Relaxed structures from a DFT study of interstitial H in amorphous In-Ga-Zn oxide (In:Ga:Zn = 2:3:1)

They can include metastable forms and reference structures, such as a clean host or a free molecule. Learned potentials proposed many of the starting structures, and made any amorphous part.

A periodic cell (Ga36HIn24O102Zn12, charge +1), relaxed in r2SCAN:
175
Lattice="12.983 0 0 0 12.983 0 0 0 12.983" pbc="T T T"
O 0.172 4.216 0.048
Ga 8.927 4.397 0.081
O 8.829 10.261 0.084
Ga 4.812 12.229 0.148
In 2.154 9.782 0.18
O 5.361 9.902 0.53
Ga 10.102 9.064 0.55
O 6.571 12.284 0.629
In 7.615 1.054 0.772
Ga 6.201 6.185 0.819
O 0.193 0.008 0.922
Ga 11.929 5.264 0.944
Zn 7.199 10.501 0.942
Ga 4.902 3.215 0.952
Zn 1.793 3.488 1.072
O 12.654 6.995 1.175
O 11.591 2.394 1.328
O 8.715 3.069 1.358
O 4.179 0.394 1.498
O 11.611 9.695 1.517
O 3.085 8.747 1.722
In 2.169 12.742 1.692
O 5.781 4.692 1.783
O 9.344 0.242 1.932
In 2.044 6.829 1.945
O 9.471 8.032 1.944
Ga 4.892 8.725 1.949
O 1.157 10.646 1.857
O 6.34 7.566 1.972
Zn 12.254 11.464 1.979
Ga 10.071 1.968 2.135
Ga 12.798 1.46 2.306
O 1.645 1.842 2.269
O 1.486 4.835 2.466
Ga 12.09 8.209 2.496
O 4.215 2.847 2.631
O 6.808 1.641 2.709
O 11.478 5.127 2.733
O 7.815 10.57 2.881
Ga 5.132 1.006 2.963
O 3.686 6.59 3.219
Ga 9.109 11.965 3.248
O 12.178 0.021 3.295
In 7.725 3.412 3.367
O 0.799 8.039 3.366
Ga 9.275 9.093 3.428
O 8.337 5.394 3.45
Ga 0.049 4.568 3.559
In 4.631 4.769 3.63
Zn 7.098 6.88 3.621
Ga 1.607 10.155 3.563
O 5.214 9.258 3.704
O 2.358 11.989 3.728
O 9.638 2.472 3.843
O 10.236 10.629 3.829
O 5.372 12.139 3.782
O 12.657 2.816 3.941
Zn 2.585 2.318 3.981
In 10.135 6.159 4.023
Ga 6.353 10.642 4.03
O 11.058 8.067 4.073
O 4.125 1.155 4.585
O 8.248 8.124 4.645
H 0.227 2.42 4.675
O 0.188 10.684 4.699
O 6.238 3.803 4.843
Ga 3.815 12.289 4.784
O 8.549 12.859 4.76
In 4.115 7.862 4.917
O 2.505 9.268 4.924
O 5.703 6.349 4.956
O 3.415 3.826 5.13
O 0.366 5.605 5.058
Ga 0.99 7.423 5.142
Ga 9.738 1.246 5.203
Zn 11.504 9.827 5.248
In 0.084 12.774 5.194
O 1.311 1.539 5.442
O 10.767 5.251 5.761
O 6.926 10.619 5.788
O 11.162 0.399 5.991
In 5.196 2.314 6.032
O 2.539 6.824 6.007
O 0.051 8.517 6.316
Ga 7.542 12.29 6.262
O 8.955 2.413 6.393
Ga 2.805 5.041 6.37
Ga 6.268 5.198 6.395
In 7.11 8.455 6.388
O 3.539 11.65 6.461
O 6.499 0.783 6.626
Ga 12.603 4.839 6.603
In 1.598 10.168 6.615
Ga 10.017 3.863 6.704
O 5.03 8.547 6.747
O 10.66 10.557 6.895
Ga 1.775 2.188 7.124
O 11.752 3.265 7.082
O 0.588 11.874 7.093
O 1.469 4.062 7.199
O 7.322 6.509 7.214
O 3.593 1.687 7.36
O 4.35 5.448 7.398
O 6.22 3.561 7.45
Ga 10.625 12.335 7.458
O 8.776 12.627 7.616
Zn 4.593 10.24 7.817
O 12.814 6.128 7.908
O 10.424 7.885 7.909
Ga 12.254 7.869 7.884
Ga 3.821 12.907 7.888
In 7.9 1.642 8.062
O 9.206 4.628 8.085
O 8.011 9.221 8.127
O 2.783 9.32 8.128
Zn 9.099 6.506 8.159
Ga 9.82 9.603 8.215
In 4.091 7.431 8.393
O 5.315 11.961 8.449
O 0.846 1.49 8.522
In 11.81 2.112 8.841
Ga 0.675 12.601 8.809
O 11.666 12.954 8.832
In 5.028 4.201 9.069
O 12.827 9.102 9.112
O 2.585 12.369 9.1
O 9.666 2.075 9.296
O 5.277 9.095 9.412
In 0.689 5.41 9.653
O 2.345 7.021 9.726
Ga 7.098 9.46 9.68
O 6.881 1.155 9.797
Zn 8.864 4.106 9.837
O 10.069 10.381 9.827
O 12.466 3.741 10.022
O 4.981 6.178 9.953
In 1.765 9.03 9.957
Ga 6.128 12.485 10.025
O 6.862 4.196 10.211
O 4.37 2.643 10.285
O 9.116 6.235 10.253
O 7.311 11.124 10.449
O 2.36 4.484 10.476
O 0.592 11.686 10.491
In 7.009 6.231 10.831
In 11.888 9.987 10.842
O 12.326 6.483 10.864
Zn 2.989 11.819 10.877
Zn 6.223 2.467 11.049
Ga 9.757 1.723 11.127
O 7.141 8.304 11.129
Ga 2.85 2.876 11.26
Ga 10.543 6.637 11.347
O 3.27 9.673 11.304
O 4.81 12.501 11.301
O 11.612 1.614 11.354
In 3.362 6.028 11.476
In 9.177 11.493 11.451
O 9.2 3.389 11.589
Ga 12.817 3.034 11.674
In 5.157 8.862 11.655
O 1.362 1.93 11.778
O 0.642 9.207 11.827
In 12.721 12.925 11.921
O 8.777 0.497 12.004
O 10.759 8.373 11.961
O 11.198 11.513 12.098
Zn 0.247 7.361 12.305
O 5.019 6.877 12.535
O 7.591 5.615 12.779
O 2.077 6.875 12.835
O 6.114 2.311 12.927
O 3.417 3.723 12.912
O 10.414 5.519 12.914
O 2.905 11.762 12.917

A periodic cell (Ga36HIn24O102Zn12, charge +1), relaxed in HSE06:
175
Lattice="12.983 0 0 0 12.983 0 0 0 12.983" pbc="T T T"
O 0.157 4.189 0.089
Ga 8.919 4.389 0.067
O 8.824 10.296 0.082
Ga 4.792 12.362 0.105
In 2.194 9.797 0.193
O 5.388 9.79 0.545
Ga 10.095 9.102 0.552
O 6.538 12.274 0.576
In 7.61 1.026 0.742
Ga 6.194 6.146 0.829
O 0.223 0.008 0.896
Ga 11.911 5.264 0.94
Zn 7.168 10.487 0.923
Ga 4.924 3.171 0.978
Zn 1.811 3.509 1.101
O 12.6 6.991 1.18
O 11.575 2.342 1.33
O 8.726 3.066 1.346
O 4.176 0.467 1.493
O 11.606 9.706 1.529
O 3.082 8.766 1.746
In 2.181 12.758 1.69
O 5.839 4.639 1.799
O 1.184 10.659 1.848
O 9.316 0.226 1.934
O 9.468 8.062 1.927
In 2.066 6.845 1.975
O 6.365 7.508 1.985
Ga 4.894 8.638 1.959
Zn 12.289 11.464 1.966
Ga 10.059 1.937 2.135
Ga 12.809 1.452 2.297
O 1.649 1.844 2.272
O 1.5 4.862 2.5
Ga 12.062 8.206 2.49
O 6.807 1.637 2.656
O 4.226 2.864 2.667
O 11.471 5.088 2.728
O 7.788 10.581 2.867
Ga 5.155 0.987 2.978
O 3.777 6.607 3.141
Ga 9.079 11.947 3.245
O 12.209 0.008 3.277
In 7.739 3.412 3.301
O 0.784 8.039 3.356
Ga 9.251 9.08 3.423
O 8.364 5.387 3.54
Ga 0.047 4.553 3.552
In 4.654 4.768 3.635
Zn 7.116 6.878 3.639
Ga 1.626 10.164 3.55
O 5.237 9.205 3.707
O 2.359 12.014 3.714
O 9.622 2.448 3.837
O 10.198 10.611 3.842
O 5.349 12.113 3.754
O 12.673 2.804 3.937
Zn 2.629 2.31 3.986
Ga 6.334 10.617 4.019
In 10.184 6.101 4.064
O 11.04 8.029 4.066
O 4.176 1.149 4.602
H 0.254 2.401 4.648
O 8.19 8.185 4.64
O 0.189 10.669 4.676
O 6.329 3.763 4.81
Ga 3.812 12.289 4.777
O 8.533 12.855 4.752
In 4.106 7.85 4.913
O 2.55 9.319 4.905
O 0.241 5.611 5.049
O 5.678 6.291 4.961
Ga 0.912 7.385 5.109
Ga 9.732 1.228 5.196
O 3.481 3.838 5.165
Zn 11.493 9.834 5.23
In 0.096 12.754 5.17
O 1.325 1.505 5.407
O 10.729 5.233 5.833
O 2.501 6.777 5.823
O 6.882 10.644 5.786
O 11.16 0.353 5.947
In 5.207 2.342 6.053
Ga 6.489 5.161 6.244
Ga 7.522 12.302 6.245
O 0.064 8.504 6.32
O 8.981 2.359 6.434
Ga 2.774 5.043 6.376
In 7.095 8.483 6.393
O 3.554 11.648 6.449
Ga 12.594 4.814 6.633
In 1.604 10.143 6.588
O 6.542 0.83 6.659
Ga 10.008 3.823 6.756
O 5.023 8.516 6.753
O 10.679 10.524 6.907
Ga 1.773 2.165 7.084
O 11.731 3.255 7.136
O 1.409 4.016 7.082
O 7.434 6.515 7.076
O 0.603 11.848 7.067
O 3.586 1.671 7.335
O 6.071 3.74 7.379
Ga 10.658 12.306 7.43
O 4.009 5.532 7.638
O 8.797 12.559 7.592
Zn 4.583 10.244 7.796
O 12.85 6.122 7.928
O 10.45 7.875 7.935
Ga 12.277 7.866 7.894
Ga 3.815 12.903 7.872
In 8.008 1.516 8.111
O 9.128 4.593 8.087
Zn 9.139 6.479 8.132
O 8.008 9.208 8.134
O 2.759 9.314 8.131
Ga 9.819 9.585 8.223
O 5.315 11.977 8.436
O 0.857 1.469 8.489
In 4.047 7.478 8.457
Ga 0.686 12.585 8.782
O 11.687 12.945 8.797
In 11.851 2.1 8.872
In 4.992 4.326 9.064
O 12.825 9.092 9.14
O 2.587 12.341 9.072
O 9.712 2.044 9.319
O 5.262 9.137 9.416
In 0.676 5.456 9.715
Ga 7.078 9.483 9.676
O 6.893 1.163 9.799
O 2.312 7.082 9.82
O 10.064 10.37 9.829
Zn 8.831 4.106 9.85
O 12.507 3.74 10.034
O 4.998 6.272 10.021
In 1.756 9.084 9.982
Ga 6.113 12.503 10.012
O 6.837 4.242 10.186
O 4.358 2.751 10.259
O 9.122 6.237 10.254
O 7.305 11.15 10.432
O 0.615 11.707 10.488
O 2.317 4.55 10.584
In 7.027 6.251 10.838
O 12.314 6.494 10.916
In 11.874 9.967 10.85
Zn 2.973 11.85 10.874
Zn 6.192 2.511 11.012
O 7.126 8.316 11.113
Ga 9.794 1.724 11.151
Ga 2.872 2.928 11.285
O 3.283 9.686 11.32
O 4.779 12.599 11.264
O 11.647 1.615 11.354
Ga 10.529 6.65 11.366
In 9.174 11.489 11.438
In 3.344 6.093 11.512
O 9.183 3.373 11.583
Ga 12.864 3.033 11.681
In 5.157 8.837 11.67
O 1.401 1.945 11.76
O 0.65 9.249 11.851
In 12.718 12.909 11.914
O 8.811 0.49 12.007
O 10.741 8.388 11.968
O 11.199 11.512 12.064
Zn 0.244 7.407 12.341
O 4.983 6.88 12.603
O 7.575 5.599 12.767
O 6.109 2.282 12.901
O 10.398 5.508 12.909
O 2.059 6.896 12.887
O 2.941 11.783 12.93
O 3.44 3.694 12.959

A periodic cell (Ga36In24O102Zn12), relaxed in r2SCAN:
174
Lattice="12.983 0 0 0 12.983 0 0 0 12.983" pbc="T T T"
O 2.888 11.645 0.03
O 0.157 4.291 0.07
Ga 8.92 4.391 0.105
Ga 4.815 12.106 0.133
In 2.061 9.712 0.22
O 5.324 9.979 0.537
O 6.607 12.298 0.484
Ga 9.888 8.956 0.591
In 7.603 1.068 0.792
Ga 6.233 6.276 0.821
Ga 4.983 3.348 0.897
O 0.252 12.675 0.911
Zn 1.83 3.504 1.039
Ga 11.954 5.362 0.992
Zn 7.196 10.554 1.011
O 12.623 7.116 1.143
O 4.258 0.45 1.366
O 11.688 2.291 1.401
O 8.773 3.052 1.378
In 2.219 12.93 1.546
O 11.214 9.793 1.609
O 5.853 4.782 1.797
O 9.338 0.214 1.947
O 3.073 8.865 1.858
In 2.095 6.867 1.982
O 6.32 7.647 1.985
O 9.207 7.99 2.005
Ga 4.891 8.82 1.998
O 0.705 9.978 1.957
Zn 12.179 11.465 2.027
Ga 10.118 1.911 2.13
O 1.683 1.856 2.203
O 1.567 4.886 2.4
Ga 12.321 8.494 2.411
O 4.251 2.91 2.52
Ga 12.851 1.656 2.643
O 6.812 1.675 2.716
O 11.576 5.115 2.773
Ga 5.071 1.139 2.889
O 7.799 10.637 2.902
O 3.734 6.602 3.249
Ga 9.09 11.981 3.308
O 12.227 0.069 3.361
In 7.786 3.42 3.393
O 0.817 7.8 3.44
O 2.478 11.803 3.376
O 8.42 5.393 3.509
Ga 9.399 9.1 3.461
Ga 1.674 10.089 3.524
Ga 0.187 4.607 3.579
In 4.635 4.756 3.608
Zn 7.206 6.923 3.576
O 9.708 2.442 3.848
O 5.218 9.316 3.757
O 5.371 12.219 3.752
In 10.242 6.221 3.992
O 11.123 8.166 3.966
O 10.209 10.69 3.985
O 0.175 2.873 4.061
Ga 6.339 10.724 4.06
Zn 2.25 2.356 4.178
O 4.007 1.206 4.476
Ga 3.736 12.329 4.63
O 8.326 8.135 4.686
O 0.284 10.716 4.732
O 6.226 3.801 4.827
O 8.507 12.898 4.795
In 4.152 7.849 4.937
O 2.478 9.184 4.94
O 5.785 6.383 4.952
O 3.396 3.82 5.111
O 0.506 5.567 5.134
Ga 9.711 1.254 5.247
Ga 1.057 7.414 5.224
Zn 11.569 9.844 5.292
In -0.001 12.788 5.311
O 1.518 1.176 5.652
O 10.843 5.233 5.724
O 6.916 10.631 5.808
In 5.149 2.298 5.976
O 11.108 0.418 6.087
O 2.6 6.823 6.133
O 0.039 8.512 6.338
O 3.452 11.671 6.31
Ga 7.514 12.296 6.301
O 8.929 2.465 6.387
Ga 2.796 5.006 6.379
Ga 6.275 5.181 6.383
In 7.097 8.415 6.355
O 6.465 0.795 6.609
Ga 12.651 4.769 6.595
In 1.609 10.218 6.596
Ga 10.043 3.886 6.689
O 5.027 8.529 6.777
O 10.638 10.567 6.927
O 11.749 3.244 7.123
Ga 1.801 2.115 7.209
O 1.498 3.99 7.235
O 0.43 11.779 7.195
O 7.299 6.484 7.253
O 3.651 1.699 7.415
O 6.245 3.512 7.433
O 4.382 5.39 7.383
Ga 10.589 12.328 7.545
O 8.739 12.661 7.655
Ga 3.802 12.865 7.771
O 12.814 6.09 7.907
Ga 12.238 7.833 7.886
O 10.407 7.857 7.882
Zn 4.567 10.191 7.861
In 7.838 1.698 8.051
O 9.256 4.635 8.09
O 7.972 9.178 8.106
O 2.747 9.319 8.124
Zn 9.068 6.502 8.171
Ga 9.78 9.566 8.187
In 4.035 7.386 8.38
O 5.297 11.925 8.357
O 0.845 1.474 8.622
In 11.801 2.102 8.882
Ga 0.674 12.582 8.852
O 11.635 12.946 8.925
In 5.045 4.166 9.049
O 2.594 12.29 8.991
O 12.752 9.059 9.157
O 9.643 2.075 9.32
O 5.235 9.066 9.433
In 0.653 5.392 9.67
O 2.313 7.029 9.742
Ga 7.071 9.428 9.664
O 6.814 1.117 9.773
Zn 8.887 4.098 9.837
O 9.95 10.286 9.834
O 4.947 6.136 9.957
In 1.714 9.039 9.955
Ga 6.024 12.457 9.982
O 12.463 3.709 10.092
O 6.883 4.178 10.186
O 4.368 2.655 10.311
O 9.099 6.212 10.263
O 7.23 11.114 10.4
O 2.336 4.516 10.488
O 0.737 11.782 10.581
In 6.981 6.214 10.821
O 12.294 6.487 10.871
In 11.723 9.82 10.886
Zn 2.857 11.801 10.872
Zn 6.237 2.445 11.033
O 7.106 8.282 11.116
Ga 9.768 1.725 11.15
Ga 2.872 2.945 11.293
O 3.202 9.638 11.336
O 4.71 12.396 11.271
O 11.624 1.598 11.441
Ga 10.511 6.576 11.383
In 9.066 11.479 11.436
In 3.357 6.041 11.511
O 9.24 3.406 11.605
In 5.127 8.896 11.657
Ga 12.82 3.026 11.763
O 0.556 9.22 11.816
O 8.78 0.504 12.018
O 1.434 2.036 11.972
O 10.651 8.299 12.027
O 11.098 11.457 12.005
In 12.619 12.832 11.978
Zn 0.265 7.34 12.291
O 5.022 6.918 12.54
O 7.597 5.632 12.776
O 6.211 2.428 12.911
O 3.493 3.908 12.873
O 2.127 7.043 12.862
O 8.669 10.14 12.948
O 10.406 5.52 12.977

A periodic cell (Ga36In24O102Zn12), relaxed in HSE06:
174
Lattice="12.983 0 0 0 12.983 0 0 0 12.983" pbc="T T T"
O 2.906 11.646 0.046
O 0.141 4.269 0.102
Ga 8.898 4.387 0.093
Ga 4.808 12.123 0.131
In 2.072 9.719 0.228
O 5.33 9.954 0.543
O 6.598 12.293 0.454
Ga 9.889 8.987 0.597
In 7.598 1.048 0.764
Ga 6.208 6.26 0.827
Ga 5.006 3.32 0.918
O 0.282 12.664 0.878
Ga 11.928 5.353 0.989
Zn 7.187 10.549 0.998
Zn 1.846 3.531 1.061
O 12.547 7.111 1.142
O 4.262 0.46 1.374
O 11.685 2.262 1.429
O 8.793 3.054 1.371
In 2.228 12.939 1.543
O 11.224 9.8 1.617
O 5.894 4.753 1.807
O 3.079 8.898 1.874
O 0.717 9.977 1.944
O 9.325 0.206 1.957
In 2.129 6.885 2.006
O 6.341 7.631 1.977
O 9.186 8.026 1.985
Ga 4.896 8.781 1.998
Zn 12.217 11.467 2.014
Ga 10.114 1.885 2.141
O 1.694 1.859 2.193
O 1.57 4.918 2.423
Ga 12.308 8.488 2.402
O 4.274 2.914 2.55
O 6.818 1.669 2.665
Ga 12.871 1.659 2.653
O 11.559 5.077 2.766
Ga 5.092 1.124 2.9
O 7.76 10.66 2.893
O 3.817 6.623 3.167
O 12.267 0.06 3.344
In 7.808 3.42 3.322
Ga 9.062 11.963 3.305
O 0.815 7.819 3.415
O 2.458 11.835 3.381
Ga 9.39 9.075 3.466
Ga 1.691 10.096 3.504
Ga 0.178 4.597 3.567
In 4.665 4.763 3.614
O 8.437 5.397 3.566
Zn 7.224 6.938 3.566
O 5.241 9.273 3.759
O 5.347 12.206 3.755
O 9.692 2.422 3.855
In 10.279 6.163 4.033
O 11.104 8.123 3.96
O 10.173 10.667 3.987
O 0.212 2.873 4.058
Ga 6.314 10.711 4.056
Zn 2.302 2.363 4.162
O 4.058 1.216 4.499
Ga 3.717 12.348 4.636
O 8.269 8.188 4.678
O 0.274 10.692 4.71
O 6.332 3.756 4.779
O 8.496 12.889 4.792
O 5.747 6.312 4.929
In 4.137 7.836 4.925
O 2.518 9.236 4.917
O 3.466 3.842 5.14
O 0.339 5.592 5.111
Ga 9.706 1.232 5.246
Ga 0.979 7.375 5.181
Zn 11.56 9.841 5.276
In 0.022 12.755 5.282
O 1.544 1.129 5.598
O 10.782 5.205 5.789
O 6.872 10.655 5.815
O 2.56 6.77 5.916
O 11.115 0.366 6.038
In 5.172 2.329 5.999
Ga 6.508 5.15 6.209
O 0.051 8.496 6.337
O 3.472 11.665 6.31
Ga 7.494 12.309 6.288
Ga 2.765 5.005 6.393
In 7.083 8.452 6.358
O 8.952 2.391 6.451
Ga 12.632 4.742 6.617
In 1.619 10.186 6.568
O 6.519 0.85 6.664
Ga 10.023 3.838 6.743
O 5.02 8.492 6.779
O 10.659 10.525 6.936
Ga 1.801 2.084 7.147
O 1.428 3.932 7.096
O 7.42 6.49 7.093
O 11.722 3.231 7.173
O 0.457 11.751 7.169
O 6.059 3.731 7.339
O 3.646 1.681 7.383
Ga 10.638 12.29 7.512
O 8.772 12.575 7.635
O 3.977 5.487 7.682
Zn 4.562 10.197 7.827
Ga 3.807 12.863 7.762
O 12.848 6.077 7.926
O 10.434 7.842 7.9
Ga 12.263 7.825 7.891
In 7.973 1.532 8.131
O 9.174 4.593 8.098
Zn 9.111 6.472 8.136
O 7.971 9.153 8.119
O 2.731 9.304 8.128
Ga 9.779 9.541 8.192
O 5.304 11.938 8.353
In 3.997 7.442 8.469
O 0.861 1.451 8.571
Ga 0.701 12.567 8.822
In 11.848 2.085 8.907
O 11.665 12.934 8.886
O 2.609 12.271 8.973
In 5.001 4.293 9.051
O 12.75 9.047 9.173
O 9.695 2.038 9.356
O 5.227 9.115 9.438
In 0.643 5.432 9.726
Ga 7.061 9.448 9.667
O 6.824 1.113 9.793
O 2.277 7.09 9.84
O 9.942 10.267 9.832
Zn 8.847 4.092 9.855
O 4.974 6.231 10.047
In 1.699 9.092 9.978
Ga 6.014 12.458 9.985
O 12.51 3.698 10.098
O 6.853 4.219 10.156
O 4.357 2.749 10.283
O 9.099 6.212 10.261
O 7.246 11.135 10.382
O 2.298 4.585 10.598
O 0.77 11.81 10.567
In 7.002 6.235 10.826
O 12.276 6.49 10.912
In 11.698 9.788 10.885
Zn 2.861 11.832 10.873
Zn 6.201 2.491 11.001
O 7.081 8.299 11.115
Ga 9.813 1.726 11.189
Ga 2.896 2.999 11.318
O 4.705 12.424 11.271
Ga 10.494 6.58 11.399
O 3.203 9.64 11.351
In 9.074 11.481 11.425
O 11.665 1.592 11.45
O 9.218 3.39 11.604
In 3.333 6.116 11.55
In 5.12 8.893 11.672
Ga 12.869 3.021 11.769
O 0.546 9.256 11.828
O 8.821 0.496 12.031
O 1.476 2.051 11.959
O 10.627 8.303 12.032
O 11.108 11.453 11.958
In 12.629 12.806 11.964
Zn 0.241 7.384 12.323
O 4.959 6.962 12.628
O 7.567 5.621 12.766
O 6.219 2.422 12.891
O 3.516 3.895 12.918
O 2.094 7.084 12.913
O 8.685 10.177 12.949
O 10.382 5.504 12.97

A periodic cell (Ga36HIn24O102Zn12, charge +1), relaxed in r2SCAN:
175
Lattice="12.983 0 0 0 12.983 0 0 0 12.983" pbc="T T T"
O 10.379 5.604 0.019
O 2.886 11.658 0.018
O 0.158 4.297 0.099
Ga 8.929 4.423 0.123
Ga 4.797 12.161 0.124
In 2.08 9.704 0.223
Ga 10.005 9.238 0.412
O 6.578 12.331 0.49
O 5.351 9.936 0.572
In 7.606 1.083 0.8
Ga 6.199 6.23 0.847
Ga 4.976 3.328 0.923
O 0.254 12.659 0.937
Ga 11.944 5.385 0.978
Zn 7.185 10.61 1.005
Zn 1.837 3.513 1.063
O 12.588 7.14 1.114
O 4.243 0.485 1.367
O 11.683 2.272 1.397
O 8.771 3.067 1.381
In 2.217 12.946 1.544
H 8.144 8.045 1.649
O 11.177 9.826 1.68
O 5.877 4.746 1.843
O 9.1 8.213 1.807
O 3.085 8.914 1.897
O 9.335 0.224 1.959
In 2.124 6.889 1.985
O 6.466 7.636 1.977
Ga 4.919 8.752 2.011
O 0.686 9.955 1.954
Ga 10.112 1.926 2.141
Zn 12.202 11.48 2.098
O 1.673 1.863 2.216
O 1.631 4.903 2.439
Ga 12.321 8.483 2.396
O 4.233 2.909 2.546
O 6.801 1.67 2.72
Ga 12.843 1.667 2.656
O 11.596 5.092 2.76
Ga 5.065 1.132 2.907
O 7.816 10.641 2.896
O 3.856 6.665 3.14
Ga 9.095 11.997 3.325
O 12.207 0.086 3.382
In 7.761 3.425 3.383
O 0.796 7.769 3.429
O 2.473 11.812 3.369
O 8.43 5.41 3.46
Ga 9.386 9.123 3.477
Ga 1.694 10.092 3.5
Ga 0.214 4.608 3.57
In 4.605 4.75 3.626
Zn 7.126 6.838 3.693
O 11.014 8.089 3.823
O 5.278 9.257 3.763
O 5.353 12.196 3.755
O 9.694 2.466 3.856
In 10.273 6.118 4.038
O 10.202 10.691 4.024
O 0.175 2.881 4.069
Ga 6.341 10.714 4.052
Zn 2.25 2.348 4.19
O 4.004 1.196 4.493
O 8.277 8.15 4.635
Ga 3.72 12.323 4.644
O 0.283 10.732 4.707
O 6.233 3.79 4.841
O 8.5 12.913 4.801
In 4.134 7.856 4.942
O 2.469 9.189 4.928
O 5.713 6.33 4.981
O 3.399 3.819 5.143
O 0.44 5.569 5.135
Ga 1.022 7.394 5.212
Ga 9.703 1.273 5.252
Zn 11.579 9.922 5.321
In 12.973 12.803 5.327
O 1.511 1.18 5.664
O 10.82 5.233 5.798
O 6.921 10.639 5.805
In 5.133 2.292 6
O 11.091 0.423 6.091
O 2.586 6.797 6.058
O 12.969 8.51 6.29
O 3.411 11.668 6.324
Ga 7.503 12.311 6.303
O 8.918 2.465 6.408
Ga 2.802 5.004 6.417
Ga 6.277 5.163 6.409
In 7.103 8.455 6.359
O 6.459 0.805 6.624
Ga 12.652 4.759 6.621
In 1.594 10.21 6.589
Ga 10.03 3.873 6.75
O 5.032 8.527 6.774
O 10.611 10.582 6.919
Ga 1.784 2.112 7.227
O 11.74 3.246 7.163
O 1.486 3.989 7.245
O 7.313 6.501 7.205
O 0.406 11.766 7.193
O 3.626 1.681 7.439
O 4.352 5.417 7.444
O 6.208 3.526 7.455
Ga 10.558 12.339 7.551
O 8.716 12.664 7.669
Zn 4.557 10.187 7.843
Ga 3.734 12.849 7.804
O 12.838 6.099 7.914
Ga 12.241 7.834 7.874
O 10.411 7.87 7.902
In 7.834 1.699 8.069
O 9.193 4.646 8.105
O 7.98 9.163 8.132
O 2.749 9.297 8.102
Zn 9.065 6.518 8.171
Ga 9.781 9.577 8.194
In 4.071 7.394 8.422
O 5.245 11.926 8.361
O 0.832 1.455 8.634
In 11.802 2.104 8.917
Ga 0.616 12.565 8.859
O 11.602 12.955 8.928
O 2.532 12.254 9.039
In 5.038 4.182 9.093
O 12.801 9.072 9.108
O 9.639 2.097 9.339
O 5.222 9.063 9.437
In 0.657 5.399 9.689
Ga 7.048 9.424 9.671
O 6.809 1.118 9.781
O 2.337 7.026 9.763
O 10.018 10.413 9.777
Zn 8.896 4.114 9.862
In 1.746 9.028 9.948
O 4.968 6.147 10.025
Ga 6.006 12.465 9.963
O 12.484 3.708 10.114
O 6.892 4.174 10.21
O 4.363 2.655 10.333
O 9.107 6.25 10.272
O 7.224 11.126 10.356
O 2.339 4.526 10.519
O 0.579 11.726 10.57
In 7.008 6.213 10.832
In 11.828 9.975 10.786
O 12.293 6.484 10.885
Zn 2.874 11.768 10.885
Zn 6.23 2.438 11.046
O 7.097 8.285 11.132
Ga 9.775 1.765 11.171
Ga 2.875 2.953 11.321
O 3.224 9.655 11.336
In 9.061 11.55 11.348
O 4.708 12.423 11.266
O 11.631 1.601 11.447
Ga 10.516 6.644 11.387
O 9.303 3.458 11.626
In 3.349 6.049 11.553
In 5.133 8.89 11.691
Ga 12.832 3.031 11.788
O 0.582 9.248 11.797
O 10.713 8.402 11.938
O 8.777 0.54 12.019
O 1.444 2.046 12.014
In 12.569 12.829 12.031
O 11.053 11.423 12.091
Zn 0.247 7.391 12.277
O 4.965 6.947 12.647
O 7.584 5.643 12.796
O 6.209 2.436 12.923
O 3.502 3.927 12.899
O 2.114 7.101 12.876
O 8.613 10.225 12.861
